Relaxed structures: Cr(110) on ZrN(001) (rock salt structure)

The metal film is strained to fit the substrate, and the learned potential PET-MAD placed it. DFT then relaxed the substrate's upper half and the film's two nearest planes, with the rest of the film rigid.

The substrate's slab alone (24 N and 24 Zr atoms), relaxed in r2SCAN+rVV10:
48
Lattice="3.2365 6.4731 0 -6.4731 6.4731 0 0 0 26.1466" pbc="T T F"
N 0 -0.001 5.5
N -3.236 3.236 5.5
N 0 3.236 5.5
N -3.236 6.473 5.5
N 0 6.473 5.5
N -3.236 9.709 5.5
Zr -1.618 1.618 5.649
Zr -4.855 4.855 5.649
Zr -1.618 4.854 5.649
Zr 1.618 4.854 5.649
Zr -4.855 8.091 5.649
Zr -1.618 8.091 5.649
Zr 0 0 7.828
N -1.618 1.618 7.828
Zr -3.236 3.237 7.828
Zr 0 3.236 7.828
N -4.855 4.855 7.828
N -1.618 4.855 7.828
N 1.618 4.855 7.828
Zr -3.236 6.473 7.828
Zr 0 6.473 7.828
N -4.855 8.091 7.828
N -1.618 8.091 7.828
Zr -3.236 9.71 7.828
N -0.001 3.236 10.145
Zr -1.619 4.854 10.095
Zr 1.617 4.854 10.095
N -3.237 6.472 10.145
N -0.001 6.472 10.145
N 3.236 6.472 10.145
Zr -4.856 8.09 10.095
Zr -1.619 8.09 10.095
Zr 1.617 8.09 10.095
N -3.237 9.709 10.145
N -0.001 9.709 10.145
Zr -1.619 11.327 10.095
Zr -0.001 3.235 12.297
Zr -3.237 6.472 12.297
Zr -0.001 6.472 12.297
Zr 3.236 6.472 12.297
Zr -3.237 9.708 12.297
Zr -0.001 9.708 12.297
N -1.62 4.853 12.443
N 1.617 4.853 12.443
N -4.856 8.09 12.443
N -1.62 8.09 12.443
N 1.617 8.09 12.443
N -1.62 11.326 12.443

The strained film alone (40 Cr atoms), relaxed in r2SCAN+rVV10:
40
Lattice="3.2365 6.4731 0 -6.4731 6.4731 0 0 0 26.1466" pbc="T T F"
Cr -0.4 2.057 14.757
Cr -2.666 3.352 14.757
Cr -0.077 4.647 14.757
Cr -2.342 5.941 14.757
Cr 2.513 5.941 14.757
Cr -4.608 7.236 14.757
Cr 0.247 7.236 14.757
Cr -2.019 8.53 14.757
Cr -4.284 9.825 14.757
Cr -1.695 11.12 14.757
Cr 0.894 2.705 16.826
Cr -1.371 3.999 16.826
Cr -3.637 5.294 16.826
Cr 1.218 5.294 16.826
Cr -5.903 6.588 16.826
Cr -1.048 6.588 16.826
Cr -3.313 7.883 16.826
Cr 1.541 7.883 16.826
Cr -0.724 9.178 16.826
Cr -2.99 10.472 16.826
Cr -0.4 2.057 18.899
Cr -2.666 3.352 18.9
Cr -0.077 4.646 18.9
Cr -2.342 5.941 18.899
Cr 2.512 5.941 18.9
Cr -4.608 7.236 18.9
Cr 0.247 7.236 18.899
Cr -2.019 8.53 18.9
Cr -4.284 9.825 18.899
Cr -1.695 11.12 18.899
Cr 0.894 2.705 20.982
Cr -1.371 3.999 20.982
Cr -3.637 5.294 20.982
Cr 1.218 5.294 20.982
Cr -5.903 6.588 20.982
Cr -1.048 6.588 20.982
Cr -3.313 7.883 20.982
Cr 1.541 7.883 20.982
Cr -0.724 9.178 20.982
Cr -2.99 10.472 20.982
